Relaxed structures from a DFT study of these cases:
- dichlorobis(cyclopentadienyl)hafnium adsorbed on a full inhibitor layer of acetic acid (bound by AcOH + OH* → C2H3O2* + H2O; 3.4 per nm²) on amorphous SiO2 with 4.1 OH per nm²
- the reaction [C2H3O2]* + HfCp2Cl2 → Cl* + [C2H3O2]Hf(C5H5)2Cl (HfCp2Cl2 = dichlorobis(cyclopentadienyl)hafnium) at a full inhibitor layer of acetic acid (bound by AcOH + OH* → C2H3O2* + H2O; 3.4 per nm²) on amorphous SiO2 with 4.1 OH per nm²
- the reaction O-H* + HfCp2Cl2 → O-Hf(C5H5)2Cl* + HCl (HfCp2Cl2 = dichlorobis(cyclopentadienyl)hafnium) at a full inhibitor layer of acetic acid (bound by AcOH + OH* → C2H3O2* + H2O; 3.4 per nm²) on amorphous SiO2 with 4.1 OH per nm²
- the reaction O-H* + HfCp2Cl2 → O-Hf(C5H5)Cl2* + CpH (HfCp2Cl2 = dichlorobis(cyclopentadienyl)hafnium) at a full inhibitor layer of acetic acid (bound by AcOH + OH* → C2H3O2* + H2O; 3.4 per nm²) on amorphous SiO2 with 4.1 OH per nm²
- dichlorobis(cyclopentadienyl)hafnium adsorbed on a full inhibitor layer of acetic acid (bound by AcOH + OH* → C2H3O2* + H2O; 3.4 per nm²), less one molecule per cell, on amorphous SiO2 with 4.1 OH per nm²
- the reaction O-H* + HfCp2Cl2 → O-Hf(C5H5)2Cl* + HCl (HfCp2Cl2 = dichlorobis(cyclopentadienyl)hafnium) at a full inhibitor layer of acetic acid (bound by AcOH + OH* → C2H3O2* + H2O; 3.4 per nm²), less one molecule per cell, on amorphous SiO2 with 4.1 OH per nm²
- the reaction O-H* + HfCp2Cl2 → O-Hf(C5H5)Cl2* + CpH (HfCp2Cl2 = dichlorobis(cyclopentadienyl)hafnium) at a full inhibitor layer of acetic acid (bound by AcOH + OH* → C2H3O2* + H2O; 3.4 per nm²), less one molecule per cell, on amorphous SiO2 with 4.1 OH per nm²
- the reaction [C2H3O2]* + HfCp2Cl2 → Cl* + [C2H3O2]Hf(C5H5)2Cl (HfCp2Cl2 = dichlorobis(cyclopentadienyl)hafnium) at a full inhibitor layer of acetic acid (bound by AcOH + OH* → C2H3O2* + H2O; 3.4 per nm²), less one molecule per cell, on amorphous SiO2 with 4.1 OH per nm²

They can include metastable forms and reference structures, such as a clean host or a free molecule. Learned potentials proposed many of the starting structures, and made any amorphous part.

A slab (C20Cl2H32HfO65Si29), relaxed in r2SCAN+rVV10 with the first 34 atoms held:
149
Lattice="12.0481 0 0 -0.1842 12.0409 0 0 0 30" pbc="T T F"
H 6.495 8.504 6
H 1.397 2.37 6.221
H 5.891 4.253 6.189
H 11.44 11.547 6.236
O 0.269 11.591 6.618
O 0.771 2.226 6.933
O 8.161 3.645 7.092
H 10.633 4.226 7.212
Si 6.606 3.958 7.436
Si 6.571 8.685 7.449
Si 0.771 0.764 7.654
O 7.192 10.182 7.744
H 2.94 4.14 7.884
Si 9.444 3.98 8.027
O 5.941 2.668 8.148
O 7.549 7.546 8.092
O 5.076 8.57 8.086
O 2.237 0.405 8.21
O 6.488 5.182 8.481
O 9.145 0.083 8.704
O 11.695 0.874 8.784
O 9.067 5.368 8.81
O 3.884 10.753 8.875
O 9.703 2.679 8.951
Si 7.654 6.183 8.968
Si 7.948 10.878 9.001
Si 3.326 0.06 9.346
Si 10.2 1.178 9.301
Si 4.285 9.267 9.312
O 8.806 9.659 9.647
O 2.968 8.441 9.835
O 6.863 11.426 10.101
O 5.329 9.28 10.562
O 2.308 11.819 10.685
Si 3.001 4.296 9.329
O 2.994 5.89 9.477
O 4.473 1.163 9.659
Si 5.353 2.519 9.658
O 4.373 3.748 9.988
O 1.791 3.576 10.133
O 7.311 6.459 10.517
Si 2.841 7.026 10.586
O 6.537 2.64 10.772
O 10.338 1.107 10.909
Si 9.199 9.482 11.214
O 1.407 6.792 11.31
O 10.679 10.021 11.477
O 11.742 3.282 11.579
O 4.134 7.035 11.584
Si 1.316 3.313 11.664
O 9.019 7.968 11.733
Si 7.104 11.485 11.712
O 9.044 3.177 11.77
Si 10.461 2.372 11.927
Si 4.977 8.398 11.924
Si 7.6 2.459 11.974
Si 7.681 7.081 11.951
Si 2.004 0.294 12.134
O 7.914 0.878 12.078
O 8.18 10.367 12.092
O 1.974 1.925 12.21
O 0.313 11.82 12.306
O 6.415 7.942 12.519
O 1.755 4.577 12.608
O 5.871 11.278 12.745
Si 1.213 6.106 12.782
Si 11.418 10.623 12.78
O 4.008 9.243 12.898
O 8.01 5.918 13.013
O 2.776 11.606 13.214
O 0.211 9.367 13.342
O 10.728 1.83 13.424
O 11.748 6.069 13.398
O 7.058 2.852 13.46
O 1.948 7.233 13.713
H 5.516 5.185 13.754
O 10.344 11.257 13.85
Si 3.353 10.288 13.954
Si 1.135 8.501 14.35
Si 5.888 11.366 14.385
Si 10.24 0.702 14.453
Si 8.548 5.691 14.516
H 4.161 6.105 14.482
O 9.195 4.225 14.635
C 5.092 5.58 14.679
O 6.152 0.858 14.841
O 8.713 1.073 14.835
Si 7.342 1.937 14.778
Si 11.289 6.511 14.905
O 9.702 6.788 14.892
O 2.254 9.529 14.876
O 7.18 10.466 14.892
O 4.524 10.754 14.954
O 1.003 0.344 15.183
H 4.893 4.729 15.335
C 6.061 6.481 15.362
O 0.072 7.828 15.391
H 9.401 3.899 15.541
O 1.613 4.965 15.472
O 7.308 5.927 15.559
O 5.828 7.579 15.788
H 9.418 9.634 15.763
O 10.982 0.759 15.936
O 11.523 5.319 16.037
C 0.23 0.399 16.107
O 7.156 2.816 16.15
C 0.673 4.699 16.182
C 7.462 10.367 16.216
H 8.277 8.441 16.355
H 2.878 7.033 16.509
C 8.619 9.47 16.486
H 4.444 9.132 17.036
O 6.808 10.949 17.049
O 9.147 3.245 17.093
C 7.965 2.995 17.212
H 1.55 3.07 17.214
H 11.791 3.13 17.275
C 0.67 3.702 17.29
C 2.783 7.697 17.355
C 0.555 0.056 17.523
H 8.968 9.608 17.506
C 3.626 8.789 17.647
H 1.632 0.033 17.66
H -0.03 11.1 17.731
H 0.078 0.749 18.214
H 0.706 4.237 18.243
Cl 4.207 5.026 18.168
H 6.934 6.692 18.158
C 1.833 7.581 18.394
C 7.244 2.874 18.506
H 6.382 3.545 18.502
H 1.069 6.823 18.483
H 6.85 1.858 18.59
H 6.259 9.24 18.62
C 3.183 9.364 18.867
C 6.558 7.086 19.09
H 7.913 3.093 19.332
C 6.188 8.426 19.326
C 2.076 8.619 19.326
Hf 4.076 7.102 19.405
H 3.624 10.22 19.353
H 1.54 8.777 20.248
C 6.311 6.346 20.277
H 6.458 5.286 20.408
C 5.689 8.512 20.653
H 5.325 9.404 21.139
C 5.793 7.23 21.242
Cl 2.83 6.228 21.266
H 5.472 6.964 22.236

A slab (C20Cl2H32HfO65Si29), relaxed in r2SCAN+rVV10 with the first 34 atoms held:
149
Lattice="12.0481 0 0 -0.1842 12.0409 0 0 0 30" pbc="T T F"
H 6.495 8.504 6
H 1.397 2.37 6.221
H 5.891 4.253 6.189
H 11.44 11.547 6.236
O 0.269 11.591 6.618
O 0.771 2.226 6.933
O 8.161 3.645 7.092
H 10.633 4.226 7.212
Si 6.606 3.958 7.436
Si 6.571 8.685 7.449
Si 0.771 0.764 7.654
O 7.192 10.182 7.744
H 2.94 4.14 7.884
Si 9.444 3.98 8.027
O 5.941 2.668 8.148
O 7.549 7.546 8.092
O 5.076 8.57 8.086
O 2.237 0.405 8.21
O 6.488 5.182 8.481
O 9.145 0.083 8.704
O 11.695 0.874 8.784
O 9.067 5.368 8.81
O 3.884 10.753 8.875
O 9.703 2.679 8.951
Si 7.654 6.183 8.968
Si 7.948 10.878 9.001
Si 3.326 0.06 9.346
Si 10.2 1.178 9.301
Si 4.285 9.267 9.312
O 8.806 9.659 9.647
O 2.968 8.441 9.835
O 6.863 11.426 10.101
O 5.329 9.28 10.562
O 2.308 11.819 10.685
Si 2.999 4.297 9.329
O 2.988 5.891 9.483
O 4.472 1.164 9.66
Si 5.351 2.522 9.656
O 4.371 3.751 9.987
O 1.792 3.569 10.13
O 7.305 6.459 10.518
Si 2.839 7.027 10.59
O 6.539 2.653 10.764
O 10.333 1.102 10.907
Si 9.203 9.475 11.214
O 1.409 6.799 11.322
O 10.692 9.987 11.486
O 11.742 3.281 11.566
O 4.133 7.041 11.588
Si 1.315 3.31 11.661
O 9.006 7.964 11.737
Si 7.109 11.482 11.712
O 9.048 3.177 11.762
Si 10.463 2.371 11.921
Si 4.972 8.406 11.923
Si 7.6 2.466 11.965
Si 7.667 7.08 11.957
Si 1.993 0.292 12.131
O 7.897 0.883 12.067
O 8.2 10.377 12.092
O 1.973 1.923 12.211
O 0.299 11.828 12.283
O 6.409 7.956 12.524
O 1.753 4.574 12.604
Si 1.216 6.102 12.791
Si 11.43 10.618 12.777
O 5.887 11.246 12.753
O 4.007 9.243 12.91
O 7.972 5.92 13.029
O 2.746 11.59 13.222
O 0.27 9.39 13.335
O 10.743 1.826 13.413
O 7.06 2.864 13.448
O 11.746 6.082 13.394
O 1.959 7.217 13.73
O 10.353 11.244 13.845
H 5.619 4.842 13.958
Si 3.346 10.289 13.965
H 5.103 6.479 14.306
Si 10.241 0.695 14.433
Si 1.154 8.496 14.352
Si 5.891 11.373 14.39
Si 8.553 5.705 14.518
O 9.216 4.242 14.606
C 5.203 5.481 14.739
O 6.124 0.877 14.798
O 8.701 1.051 14.765
Si 7.341 1.926 14.755
Si 11.275 6.53 14.894
O 9.691 6.825 14.861
O 2.29 9.493 14.916
H 4.227 5.114 15.048
O 7.137 10.466 14.973
O 4.518 10.769 14.957
O 0.967 0.278 15.221
O 0.066 7.846 15.379
H 9.412 3.904 15.511
O 1.553 4.902 15.453
O 7.4 5.948 15.657
H 9.42 9.54 15.786
O 10.95 0.792 15.923
C 6.122 5.551 15.914
O 11.491 5.36 16.044
C 0.197 0.447 16.136
O 7.199 2.808 16.123
C 0.631 4.727 16.214
C 7.624 10.576 16.248
H 8.16 8.538 16.47
C 8.633 9.52 16.541
H 4.59 8.509 16.645
H 3.171 6.709 16.896
O 7.261 11.443 16.999
O 9.192 3.211 17.063
O 5.799 5.339 17.052
C 8.024 2.915 17.193
H 1.508 3.198 17.392
C 0.636 3.845 17.412
H 11.753 3.28 17.461
H 9.042 9.665 17.537
C 0.513 0.265 17.579
C 4.896 8.859 17.619
H 1.582 0.354 17.747
H 3.952 10.862 17.713
H 0.938 7.921 17.765
C 2.768 6.664 17.894
H 0.036 11.292 17.866
H 11.998 0.953 18.205
C 4.57 10.11 18.178
H 0.679 4.482 18.301
C 1.58 7.277 18.345
H 6.123 7.171 18.412
H 7.006 1.613 18.483
C 7.331 2.657 18.478
H 6.44 3.283 18.527
C 5.712 8.158 18.552
H 4.247 5.378 18.942
C 3.333 5.948 18.982
H 7.995 2.854 19.314
C 5.172 10.191 19.455
Hf 3.466 8.355 19.598
C 1.394 6.923 19.708
C 5.898 8.999 19.67
Cl 1.847 10.127 19.823
C 2.464 6.09 20.089
H 5.071 11.007 20.154
H 0.599 7.272 20.348
H 6.445 8.748 20.564
H 2.626 5.684 21.074
Cl 3.956 8.091 21.926

A slab (C20Cl2H32HfO65Si29), relaxed in r2SCAN+rVV10 with the first 34 atoms held:
149
Lattice="12.0481 0 0 -0.1842 12.0409 0 0 0 30" pbc="T T F"
H 6.495 8.504 6
H 1.397 2.37 6.221
H 5.891 4.253 6.189
H 11.44 11.547 6.236
O 0.269 11.591 6.618
O 0.771 2.226 6.933
O 8.161 3.645 7.092
H 10.633 4.226 7.212
Si 6.606 3.958 7.436
Si 6.571 8.685 7.449
Si 0.771 0.764 7.654
O 7.192 10.182 7.744
H 2.94 4.14 7.884
Si 9.444 3.98 8.027
O 5.941 2.668 8.148
O 7.549 7.546 8.092
O 5.076 8.57 8.086
O 2.237 0.405 8.21
O 6.488 5.182 8.481
O 9.145 0.083 8.704
O 11.695 0.874 8.784
O 9.067 5.368 8.81
O 3.884 10.753 8.875
O 9.703 2.679 8.951
Si 7.654 6.183 8.968
Si 7.948 10.878 9.001
Si 3.326 0.06 9.346
Si 10.2 1.178 9.301
Si 4.285 9.267 9.312
O 8.806 9.659 9.647
O 2.968 8.441 9.835
O 6.863 11.426 10.101
O 5.329 9.28 10.562
O 2.308 11.819 10.685
Si 3.003 4.296 9.33
O 2.997 5.89 9.476
O 4.474 1.163 9.659
Si 5.354 2.518 9.658
O 4.374 3.748 9.99
O 1.792 3.572 10.13
O 7.31 6.458 10.517
Si 2.841 7.025 10.584
O 6.54 2.637 10.77
O 10.339 1.108 10.909
Si 9.197 9.482 11.215
O 1.404 6.791 11.303
O 10.676 10.025 11.481
O 11.743 3.283 11.577
O 4.132 7.035 11.584
Si 1.317 3.312 11.662
O 9.02 7.966 11.732
Si 7.102 11.484 11.713
O 9.044 3.177 11.772
Si 10.462 2.374 11.928
Si 4.977 8.397 11.924
Si 7.6 2.457 11.974
Si 7.682 7.079 11.951
Si 2.002 0.292 12.135
O 7.915 0.876 12.08
O 8.175 10.363 12.093
O 1.973 1.925 12.212
O 0.312 11.818 12.308
O 6.415 7.94 12.519
O 1.758 4.578 12.602
O 5.868 11.279 12.745
Si 1.212 6.106 12.776
Si 11.411 10.627 12.786
O 4.008 9.242 12.897
O 8.011 5.916 13.012
O 2.775 11.603 13.213
O 10.728 1.84 13.429
O 11.746 6.066 13.389
O 0.197 9.368 13.356
O 7.051 2.852 13.456
O 1.945 7.235 13.704
H 5.537 5.167 13.753
O 10.336 11.266 13.851
Si 3.351 10.285 13.954
H 4.164 6.092 14.442
Si 1.131 8.497 14.351
Si 5.885 11.368 14.385
Si 10.235 0.712 14.456
Si 8.539 5.698 14.521
O 9.17 4.225 14.655
C 5.096 5.578 14.663
O 6.148 0.859 14.839
O 8.71 1.087 14.839
Si 7.334 1.943 14.778
Si 11.29 6.5 14.898
O 9.705 6.784 14.89
O 2.253 9.524 14.875
O 7.178 10.471 14.895
O 4.521 10.753 14.954
O 0.994 0.333 15.182
H 4.892 4.739 15.334
C 6.046 6.499 15.346
O 0.078 7.812 15.394
O 1.614 4.957 15.456
H 9.373 3.905 15.564
O 7.301 5.966 15.557
O 5.794 7.595 15.764
H 9.428 9.672 15.795
O 10.978 0.764 15.94
O 11.521 5.295 16.017
C 0.224 0.391 16.108
O 7.136 2.824 16.148
C 0.677 4.687 16.168
C 7.455 10.369 16.219
H 8.288 8.446 16.316
H 2.936 7.098 16.507
C 8.613 9.474 16.492
O 9.114 3.245 17.119
H 4.486 9.2 17.07
O 6.797 10.95 17.051
C 7.935 2.979 17.223
H 1.559 3.06 17.198
H 11.802 3.133 17.292
C 0.685 3.7 17.284
C 2.833 7.748 17.364
C 0.549 0.042 17.522
H 8.935 9.583 17.524
C 3.671 8.84 17.675
H -0.061 11.098 17.736
H 1.443 12.033 17.652
H 6.973 6.781 18.125
H 0.095 0.75 18.215
H 0.745 4.244 18.23
Cl 4.253 5.067 18.152
C 1.881 7.61 18.398
H 6.814 1.79 18.549
C 7.205 2.81 18.505
H 6.34 3.479 18.517
H 1.124 6.844 18.474
H 6.292 9.308 18.683
C 3.221 9.392 18.904
C 6.606 7.141 19.075
H 7.865 3.003 19.346
C 2.115 8.635 19.347
Hf 4.13 7.132 19.409
C 6.232 8.47 19.361
H 3.654 10.244 19.407
C 6.378 6.359 20.239
H 6.533 5.296 20.33
H 1.575 8.776 20.27
C 5.747 8.506 20.695
C 5.866 7.205 21.24
H 5.383 9.379 21.217
Cl 2.891 6.243 21.266
H 5.56 6.904 22.228

A slab (C10H22O65Si29), relaxed in r2SCAN+rVV10 with the first 34 atoms held:
126
Lattice="12.0481 0 0 -0.1842 12.0409 0 0 0 27.5" pbc="T T F"
H 6.495 8.504 6
H 1.397 2.37 6.221
H 5.891 4.253 6.189
H 11.44 11.547 6.235
O 0.269 11.591 6.618
O 0.771 2.226 6.933
O 8.161 3.645 7.092
H 10.633 4.226 7.212
Si 6.606 3.958 7.436
Si 6.571 8.685 7.449
Si 0.771 0.764 7.654
O 7.192 10.182 7.743
H 2.94 4.14 7.884
Si 9.444 3.98 8.027
O 5.941 2.668 8.148
O 7.549 7.546 8.092
O 5.076 8.57 8.086
O 2.237 0.405 8.21
O 6.488 5.182 8.481
O 9.145 0.083 8.704
O 11.695 0.874 8.784
O 9.067 5.368 8.81
O 3.884 10.753 8.875
O 9.703 2.679 8.951
Si 7.654 6.183 8.968
Si 7.948 10.878 9
Si 3.326 0.06 9.347
Si 10.2 1.178 9.301
Si 4.285 9.267 9.312
O 8.806 9.659 9.647
O 2.968 8.441 9.835
O 6.863 11.426 10.101
O 5.329 9.28 10.562
O 2.308 11.819 10.685
Si 3.005 4.297 9.329
O 3.003 5.891 9.472
O 4.472 1.164 9.659
Si 5.353 2.519 9.655
O 4.375 3.748 9.989
O 1.797 3.576 10.137
O 7.307 6.46 10.516
Si 2.844 7.024 10.583
O 6.544 2.646 10.76
O 10.337 1.104 10.908
Si 9.2 9.482 11.215
O 1.408 6.782 11.3
O 10.686 10.003 11.487
O 11.747 3.279 11.572
O 4.132 7.039 11.587
Si 1.32 3.308 11.666
O 9.013 7.969 11.733
Si 7.104 11.488 11.712
O 9.05 3.18 11.762
Si 10.464 2.373 11.923
Si 4.975 8.403 11.927
Si 7.602 2.468 11.964
Si 7.675 7.083 11.95
Si 2 0.285 12.136
O 7.904 0.886 12.077
O 8.19 10.377 12.091
O 1.974 1.918 12.215
O 0.306 11.82 12.304
O 6.413 7.947 12.52
O 1.754 4.571 12.614
O 5.872 11.269 12.743
Si 1.213 6.102 12.773
Si 11.416 10.622 12.787
O 4.009 9.244 12.907
O 7.995 5.92 13.013
O 2.754 11.586 13.225
O 10.735 1.835 13.421
O 7.054 2.88 13.441
O 11.748 6.066 13.388
O 0.219 9.379 13.371
O 1.946 7.225 13.705
H 5.403 5.307 13.796
O 10.334 11.262 13.844
Si 3.355 10.28 13.973
Si 10.222 0.708 14.44
Si 1.145 8.491 14.359
Si 5.885 11.384 14.384
Si 8.541 5.699 14.513
O 9.194 4.231 14.62
H 4.099 6.115 14.718
O 6.123 0.891 14.798
O 8.697 1.095 14.804
Si 7.326 1.954 14.754
C 5.06 5.612 14.787
Si 11.282 6.51 14.891
O 9.698 6.8 14.872
O 2.274 9.499 14.905
O 7.169 10.504 14.92
O 4.523 10.774 14.96
O 0.973 0.28 15.233
H 4.963 4.698 15.376
C 6.074 6.504 15.422
O 0.082 7.809 15.397
H 9.418 3.902 15.516
O 1.592 4.928 15.522
O 7.315 5.907 15.569
H 9.413 9.576 15.709
O 5.887 7.61 15.838
O 10.946 0.764 15.931
O 11.486 5.303 16.012
C 0.177 0.366 16.133
O 7.123 2.837 16.127
C 0.62 4.666 16.185
C 7.58 10.538 16.22
H 8.197 8.544 16.438
C 8.65 9.536 16.486
O 7.105 11.302 17.021
O 9.118 3.214 17.087
C 7.92 3.053 17.185
H 11.691 3.052 17.166
H 1.444 3.026 17.251
C 0.551 3.645 17.271
H 9.077 9.702 17.471
C 0.448 0.026 17.562
H 1.334 11.986 17.729
H 11.844 11.101 17.772
H -0.009 0.755 18.229
H 0.481 4.161 18.231
H 6.358 3.834 18.379
C 7.157 3.097 18.464
H 6.686 2.125 18.622
H 7.816 3.341 19.291

A slab (C20Cl2H32HfO65Si29), relaxed in r2SCAN+rVV10 with the first 34 atoms held:
149
Lattice="12.0481 0 0 -0.1842 12.0409 0 0 0 30" pbc="T T F"
H 6.495 8.504 6
H 1.397 2.37 6.221
H 5.891 4.253 6.189
H 11.44 11.547 6.235
O 0.269 11.591 6.618
O 0.771 2.226 6.933
O 8.161 3.645 7.092
H 10.633 4.226 7.212
Si 6.606 3.958 7.436
Si 6.571 8.685 7.449
Si 0.771 0.764 7.654
O 7.192 10.182 7.744
H 2.94 4.14 7.884
Si 9.444 3.98 8.027
O 5.941 2.668 8.148
O 7.549 7.546 8.092
O 5.076 8.57 8.086
O 2.237 0.405 8.21
O 6.488 5.182 8.481
O 9.145 0.083 8.704
O 11.695 0.874 8.784
O 9.067 5.368 8.81
O 3.884 10.753 8.875
O 9.703 2.679 8.951
Si 7.654 6.183 8.968
Si 7.948 10.878 9.001
Si 3.326 0.06 9.346
Si 10.2 1.178 9.301
Si 4.285 9.267 9.312
O 8.806 9.659 9.647
O 2.968 8.441 9.835
O 6.863 11.426 10.101
O 5.329 9.28 10.562
O 2.308 11.819 10.685
Si 3.017 4.305 9.324
O 3.042 5.9 9.449
O 4.474 1.162 9.658
Si 5.352 2.517 9.654
O 4.38 3.748 9.991
O 1.805 3.599 10.133
O 7.359 6.382 10.558
Si 2.839 7.02 10.566
O 6.54 2.643 10.764
O 10.324 1.094 10.91
O 1.384 6.764 11.23
Si 9.186 9.459 11.221
O 11.744 3.274 11.527
O 10.672 9.984 11.496
O 4.108 7.043 11.591
O 9.059 3.198 11.708
Si 1.314 3.325 11.654
Si 7.106 11.488 11.707
O 8.99 7.951 11.753
Si 10.463 2.382 11.893
Si 7.621 2.483 11.945
Si 4.952 8.41 11.918
Si 7.665 7.043 12.004
Si 1.977 0.294 12.125
O 7.888 0.894 12.099
O 8.188 10.378 12.089
O 1.963 1.931 12.204
O 0.276 11.84 12.271
O 6.395 7.954 12.472
O 1.696 4.597 12.609
Si 1.161 6.141 12.725
O 5.851 11.254 12.701
Si 11.392 10.645 12.781
O 4.01 9.257 12.914
O 7.918 6.01 13.244
O 2.709 11.579 13.214
O 11.678 6.168 13.286
O 10.688 1.911 13.422
O 7.165 2.944 13.442
O 0.178 9.427 13.423
O 1.917 7.28 13.617
H 5.393 5.95 13.837
O 10.308 11.327 13.81
Si 3.327 10.286 13.973
Si 5.854 11.386 14.333
Si 10.221 0.757 14.439
Si 1.126 8.499 14.359
O 6.107 0.91 14.693
Si 7.313 1.95 14.713
Si 8.179 6.426 14.824
Si 11.225 6.546 14.818
O 9.693 7.006 14.831
O 8.699 1.135 14.85
C 5.137 6.202 14.865
O 2.258 9.504 14.907
O 7.189 10.581 14.87
O 4.478 10.862 14.934
H 4.057 6.272 14.971
O 7.107 7.648 15.136
O 0.997 0.378 15.203
C 5.764 7.499 15.297
O 1.576 5.114 15.404
O 0.103 7.763 15.389
H 5.518 5.392 15.492
H 9.45 9.793 15.545
O 11.41 5.179 15.745
O 5.139 8.395 15.8
O 10.964 0.808 15.914
O 7.114 2.887 16.035
C 0.607 4.71 16.002
C 0.209 0.427 16.114
O 7.984 5.428 16.057
C 7.571 10.632 16.171
C 8.866 9.944 16.447
H 4.6 1.888 16.514
H 11.94 2.922 16.901
H 8.668 8.965 16.885
O 6.909 11.205 17.004
C 6.347 2.933 17.098
C 0.64 3.69 17.087
H 1.633 3.256 17.154
H 9.415 10.524 17.189
C 5.318 1.893 17.337
H 5.781 0.904 17.35
C 0.485 0.083 17.536
H 8.984 1.293 17.593
H 10.132 3.707 17.65
H 6.638 8.405 17.626
H 1.556 0.019 17.703
H -0.144 11.146 17.742
H 4.901 6.385 17.838
O 6.47 3.891 17.861
H 0.37 4.165 18.033
Hf 7.917 5.525 18.086
Cl 10.077 6.643 18.095
H 0.012 0.791 18.217
H 4.821 2.099 18.28
C 8.865 2.04 18.365
C 9.436 3.308 18.372
C 6.644 7.656 18.4
C 5.712 6.595 18.519
C 8.088 1.885 19.546
C 7.519 7.59 19.507
C 8.981 3.987 19.561
C 6.014 5.885 19.704
H 8.353 8.246 19.692
H 7.508 1.008 19.801
H 9.53 4.793 20.041
H 5.517 4.993 20.051
C 8.154 3.066 20.274
C 7.131 6.495 20.311
H 10.048 1.658 20.501
Cl 11.253 1.431 20.944
H 7.668 3.266 21.218
H 7.617 6.168 21.217

A slab (C20ClH31HfO65Si29), relaxed in r2SCAN+rVV10 with the first 34 atoms held:
147
Lattice="12.0481 0 0 -0.1842 12.0409 0 0 0 30" pbc="T T F"
H 6.495 8.504 6
H 1.397 2.37 6.221
H 5.891 4.253 6.189
H 11.44 11.547 6.235
O 0.269 11.591 6.618
O 0.771 2.226 6.933
O 8.161 3.645 7.092
H 10.633 4.226 7.212
Si 6.606 3.958 7.436
Si 6.571 8.685 7.449
Si 0.771 0.764 7.654
O 7.192 10.182 7.744
H 2.94 4.14 7.884
Si 9.444 3.98 8.027
O 5.941 2.668 8.148
O 7.549 7.546 8.092
O 5.076 8.57 8.086
O 2.237 0.405 8.21
O 6.488 5.182 8.481
O 9.145 0.083 8.704
O 11.695 0.874 8.784
O 9.067 5.368 8.81
O 3.884 10.753 8.875
O 9.703 2.679 8.951
Si 7.654 6.183 8.968
Si 7.948 10.878 9.001
Si 3.326 0.06 9.346
Si 10.2 1.178 9.301
Si 4.285 9.267 9.312
O 8.806 9.659 9.647
O 2.968 8.441 9.835
O 6.863 11.426 10.101
O 5.329 9.28 10.562
O 2.308 11.819 10.685
Si 3.018 4.305 9.323
O 3.044 5.9 9.447
O 4.474 1.162 9.658
Si 5.353 2.517 9.654
O 4.381 3.747 9.991
O 1.806 3.599 10.132
O 7.36 6.381 10.559
Si 2.84 7.019 10.564
O 6.54 2.642 10.764
O 10.324 1.094 10.91
O 1.384 6.763 11.227
Si 9.184 9.46 11.221
O 11.743 3.274 11.525
O 10.67 9.987 11.496
O 4.108 7.042 11.591
O 9.058 3.198 11.709
Si 1.313 3.326 11.653
Si 7.105 11.489 11.706
O 8.99 7.952 11.755
Si 10.463 2.382 11.892
Si 7.621 2.482 11.947
Si 4.953 8.409 11.918
Si 7.666 7.042 12.006
Si 1.976 0.294 12.124
O 7.891 0.893 12.098
O 8.184 10.377 12.09
O 1.961 1.932 12.204
O 0.275 11.841 12.272
O 6.394 7.951 12.473
O 1.694 4.597 12.608
Si 1.161 6.142 12.722
O 5.847 11.259 12.697
Si 11.392 10.644 12.782
O 4.009 9.258 12.912
O 7.921 6.009 13.246
O 2.706 11.579 13.215
O 11.678 6.173 13.282
O 10.689 1.909 13.422
O 7.164 2.942 13.443
O 0.178 9.426 13.42
O 1.918 7.281 13.614
H 5.409 5.928 13.841
O 10.309 11.324 13.814
Si 3.327 10.286 13.972
Si 5.852 11.388 14.33
Si 10.218 0.755 14.436
Si 1.127 8.499 14.356
O 6.106 0.909 14.695
Si 7.313 1.95 14.716
O 8.698 1.132 14.848
Si 8.182 6.42 14.829
Si 11.225 6.549 14.814
O 9.694 7.009 14.833
C 5.145 6.19 14.866
O 2.258 9.504 14.906
O 7.186 10.579 14.858
O 4.476 10.864 14.933
H 4.064 6.258 14.962
O 7.109 7.643 15.14
O 0.998 0.359 15.224
C 5.765 7.492 15.291
O 1.581 5.119 15.399
O 0.105 7.764 15.388
H 5.522 5.386 15.504
H 9.396 9.674 15.507
O 11.413 5.179 15.736
O 5.134 8.391 15.78
O 10.962 0.814 15.912
O 7.116 2.884 16.038
C 0.609 4.711 15.99
C 0.202 0.432 16.124
O 7.996 5.421 16.059
C 7.568 10.609 16.159
C 8.87 9.926 16.422
H 4.603 1.873 16.518
H 11.929 2.925 16.88
H 8.69 9.008 16.983
O 6.907 11.168 17.001
C 6.343 2.931 17.097
H 1.629 3.241 17.127
C 0.639 3.684 17.068
H 9.473 10.576 17.058
C 5.323 1.882 17.339
H 5.794 0.898 17.353
C 0.467 0.11 17.557
H 8.976 1.263 17.633
H 6.645 8.403 17.605
H 10.133 3.673 17.719
H -0.09 11.14 17.748
H 1.535 0.124 17.751
O 6.448 3.901 17.849
H 4.899 6.391 17.821
H 0.378 4.16 18.016
Hf 7.909 5.514 18.095
Cl 10.089 6.605 18.126
H 11.971 0.785 18.217
H 4.828 2.087 18.283
C 8.838 2.011 18.402
C 9.413 3.278 18.42
C 6.644 7.659 18.383
C 5.706 6.604 18.506
C 8.014 1.866 19.549
C 7.513 7.595 19.494
C 8.909 3.969 19.584
C 5.999 5.899 19.696
H 8.349 8.248 19.679
H 7.431 0.988 19.789
H 5.499 5.009 20.043
H 9.455 4.76 20.091
C 8.054 3.046 20.27
C 7.116 6.507 20.304
H 7.529 3.254 21.193
H 7.597 6.183 21.214
